Relaxed crystal structures

Ti4In2C3 (P-3m1), relaxed in r2SCAN:
{"group": "P-3m1", "cell": {"a": 3.132, "c": 14.603}, "sites": [["C", "1a", 0, 0, 0], ["Ti", "2d", "1/3", "2/3", 0.0808], ["C", "2d", "2/3", "1/3", 0.174], ["Ti", "2c", 0, 0, 0.2425], ["In", "2d", "1/3", "2/3", 0.4083]]}

Ti4Hg2C3 (P-3m1), relaxed in r2SCAN:
{"group": "P-3m1", "cell": {"a": 3.118, "c": 14.331}, "sites": [["C", "1a", 0, 0, 0], ["Ti", "2d", "1/3", "2/3", 0.0827], ["C", "2d", "2/3", "1/3", 0.1772], ["Ti", "2c", 0, 0, 0.2484], ["Hg", "2d", "1/3", "2/3", 0.4106]]}

Ti4C3Cl (P63/mmc), relaxed in r2SCAN:
{"group": "P6_3/mmc", "cell": {"a": 3.133, "c": 22.025}, "sites": [["C", "2a", 0, 0, 0], ["Ti", "4f", "1/3", "2/3", 0.0535], ["C", "4f", "2/3", "1/3", 0.115], ["Ti", "4e", 0, 0, 0.1596], ["Cl", "2c", "1/3", "2/3", 0.25]]}

Ti4C3F (P63/mmc), relaxed in r2SCAN:
{"group": "P6_3/mmc", "cell": {"a": 3.103, "c": 20.814}, "sites": [["C", "2a", 0, 0, 0], ["Ti", "4f", "1/3", "2/3", 0.0565], ["C", "4f", "2/3", "1/3", 0.123], ["Ti", "4e", 0, 0, 0.1686], ["F", "2c", "1/3", "2/3", 0.25]]}

Ti4C3Te (P63/mmc), relaxed in r2SCAN:
{"group": "P6_3/mmc", "cell": {"a": 3.206, "c": 22.481}, "sites": [["C", "2a", 0, 0, 0], ["Ti", "4f", "1/3", "2/3", 0.0519], ["C", "4f", "2/3", "1/3", 0.1108], ["Ti", "4e", 0, 0, 0.1554], ["Te", "2c", "1/3", "2/3", 0.25]]}

Ti4C3Se (R-3m), relaxed in r2SCAN:
{"group": "R-3m", "cell": {"a": 3.179, "c": 32.499}, "sites": [["C", "3a", 0, 0, 0], ["Ti", "6c", 0, 0, 0.3692], ["C", "6c", 0, 0, 0.2562], ["Ti", "6c", 0, 0, 0.1076], ["Se", "3b", 0, 0, 0.5]]}

Ti4C3Bi (P63/mmc), relaxed in r2SCAN:
{"group": "P6_3/mmc", "cell": {"a": 3.175, "c": 23.674}, "sites": [["C", "2a", 0, 0, 0], ["Ti", "4f", "1/3", "2/3", 0.0495], ["C", "4f", "2/3", "1/3", 0.1062], ["Ti", "4e", 0, 0, 0.1483], ["Bi", "2c", "1/3", "2/3", 0.25]]}

Ti5C4Bi (P63/mmc), relaxed in r2SCAN:
{"group": "P6_3/mmc", "cell": {"a": 3.152, "c": 28.695}, "sites": [["Ti", "2a", 0, 0, 0], ["C", "4f", "1/3", "2/3", 0.0431], ["Ti", "4f", "2/3", "1/3", 0.0833], ["C", "4e", 0, 0, 0.1307], ["Ti", "4f", "1/3", "2/3", 0.1658], ["Bi", "2d", "2/3", "1/3", 0.25]]}

Ti5C4Bi (R-3m), relaxed in r2SCAN:
{"group": "R-3m", "cell": {"a": 3.151, "c": 43.597}, "sites": [["Ti", "3a", 0, 0, 0], ["C", "6c", 0, 0, 0.3048], ["Ti", "6c", 0, 0, 0.388], ["C", "6c", 0, 0, 0.0865], ["Ti", "6c", 0, 0, 0.2244], ["Bi", "3b", 0, 0, 0.5]]}

Ti6C5F (P-3m1), relaxed in r2SCAN:
{"group": "P-3m1", "cell": {"a": 3.091, "c": 15.365}, "sites": [["C", "1a", 0, 0, 0], ["Ti", "2d", "1/3", "2/3", 0.0798], ["C", "2d", "2/3", "1/3", 0.1619], ["Ti", "2c", 0, 0, 0.2383], ["C", "2d", "1/3", "2/3", 0.3287], ["Ti", "2d", "2/3", "1/3", 0.391], ["F", "1b", 0, 0, 0.5]]}

Ti6PbC5 (P63/mmc), relaxed in r2SCAN:
{"group": "P6_3/mmc", "cell": {"a": 3.121, "c": 33.799}, "sites": [["C", "2a", 0, 0, 0], ["Ti", "4f", "1/3", "2/3", 0.0359], ["C", "4f", "2/3", "1/3", 0.0734], ["Ti", "4e", 0, 0, 0.1074], ["C", "4f", "1/3", "2/3", 0.148], ["Ti", "4f", "2/3", "1/3", 0.1782], ["Pb", "2b", 0, 0, 0.25]]}

Ti6C5Sb (P63/mmc), relaxed in r2SCAN:
{"group": "P6_3/mmc", "cell": {"a": 3.114, "c": 33.253}, "sites": [["C", "2a", 0, 0, 0], ["Ti", "4f", "1/3", "2/3", 0.0368], ["C", "4f", "2/3", "1/3", 0.0747], ["Ti", "4e", 0, 0, 0.11], ["C", "4f", "1/3", "2/3", 0.1503], ["Ti", "4f", "2/3", "1/3", 0.1823], ["Sb", "2b", 0, 0, 0.25]]}

Ti9C7Bi2 (P-3m1), relaxed in r2SCAN:
{"group": "P-3m1", "cell": {"a": 3.161, "c": 26.208}, "sites": [["Ti", "1a", 0, 0, 0], ["C", "2d", "1/3", "2/3", 0.049], ["Ti", "2d", "2/3", "1/3", 0.0874], ["Bi", "2c", 0, 0, 0.1801], ["Ti", "2d", "2/3", "1/3", 0.2721], ["C", "2d", "1/3", "2/3", 0.3102], ["Ti", "2c", 0, 0, 0.3623], ["C", "2d", "2/3", "1/3", 0.406], ["Ti", "2d", "1/3", "2/3", 0.454], ["C", "1b", 0, 0, 0.5]]}

Ti4C3Bi (P21/m), relaxed in r2SCAN:
{"group": "P2_1/m", "cell": {"a": 5.287, "b": 3.124, "c": 14.667, "beta": 91.9}, "sites": [["C", "2e", 0.2512, 0.25, -0.0001], ["Ti", "2e", 0.5911, 0.25, 0.0815], ["Ti", "2e", 0.0915, 0.75, 0.0813], ["C", "2e", 0.9345, 0.25, 0.1712], ["C", "2e", 0.4292, 0.75, 0.1766], ["Ti", "2e", 0.2691, 0.25, 0.247], ["Ti", "2e", 0.7776, 0.75, 0.2426], ["Bi", "2e", 0.7423, 0.25, 0.4086]]}

Ti4C3Bi (C2/m), relaxed in r2SCAN:
{"group": "C2/m", "cell": {"a": 5.43, "b": 9.387, "c": 26.055, "beta": 89.95}, "sites": [["C", "4g", 0, 0.3328, 0], ["Ti", "4i", 0.3547, 0, 0.0507], ["Ti", "8j", 0.3218, 0.3226, 0.0483], ["C", "4i", 0.6678, 0, 0.095], ["C", "8j", 0.6678, 0.3341, 0.0951], ["Ti", "4i", -0.0192, 0, 0.1398], ["Ti", "8j", 0.0134, 0.3224, 0.1421], ["C", "8j", 0.3356, 0.3332, 0.19], ["Ti", "4i", 0.6884, 0, 0.2385], ["Ti", "8j", 0.6584, 0.3237, 0.2387], ["C", "4i", 0.0015, 0, 0.2864], ["C", "8j", 0.0021, 0.3332, 0.2864], ["Ti", "4i", 0.3349, 0, 0.3265], ["Ti", "8j", 0.3348, 0.3334, 0.3286], ["Bi", "4i", 0.6662, 0, 0.422], ["Bi", "8j", 0.6681, 0.334, 0.4219]]}
